Computed properties of Nb3InO9 (P6mm)

Nb3InO9 was built from W3InO9 (P6mm; itself a constructed crystal) by replacing W by Nb.

The geometry is from r2SCAN (VASP, 520 eV cutoff) under symmetry constraints. Single-point runs followed with MVS (VASP). Values from PBEsol (VASP) and the machine-learned potential PET-OMat-S follow a separate relaxation.

Computing times, on virtual CPUs of a shared Intel Xeon server
Method | k-points | One run
r2SCAN (VASP) | 5×5×8 | 3.1 min on 2 CPUs
PBEsol (VASP) | 5×5×8 | 2.9 min on 2 CPUs
MVS (VASP) | 5×5×8 | 6.4 min on 4 CPUs
PET-OMat-S | n/a | under 1 s on 1 CPU
One run is the wall time to compute the 13-atom cell from scratch, at fixed geometry with those k-points, plus any analysis of its bands, orbitals and charges, which differs between methods.

A machine-learned potential finds that this structure, once disturbed, distorts and gains at least 223 meV per atom. MVS is the meta-GGA “made very simple”, a forerunner of SCAN. The density of states is a broadened average over interpolated bands, and can be 20% or more from the value at the Fermi level itself.

The crystal is hexagonal (P6mm). Its primitive cell in POSCAR format:
Nb3InO9
1.0
7.3684 0 0
-3.6842 6.3812 0
0 0 4.0051
O In Nb
9 1 3
Direct
0 0.5 0.3053
0.5 0.5 0.3053
0.5 0 0.3053
0.1963 0.8037 0.819
0.8037 0.6074 0.819
0.6074 0.8037 0.819
0.8037 0.1963 0.819
0.1963 0.3926 0.819
0.3926 0.1963 0.819
0 0 0.8339
0 0.5 0.7541
0.5 0.5 0.7541
0.5 0 0.7541

Property | Method and value
Formation energy (eV/atom) | r2SCAN gives −2.352, PBEsol gives −2.199
Volume per atom (Å³) | r2SCAN gives 14.49, PBEsol gives 14.57, PET-OMat-S gives 15.36
Density of states within 0.4 eV of E_F (states/eV per atom) | r2SCAN gives 0.38, PBEsol gives 0.48, MVS gives 0.32

It has no band gap in r2SCAN, and the states at the Fermi level are mainly O p.

At 0 K, PET-OMat-S finds it unstable, with imaginary vibration at the zone centre (down to 189i cm⁻¹).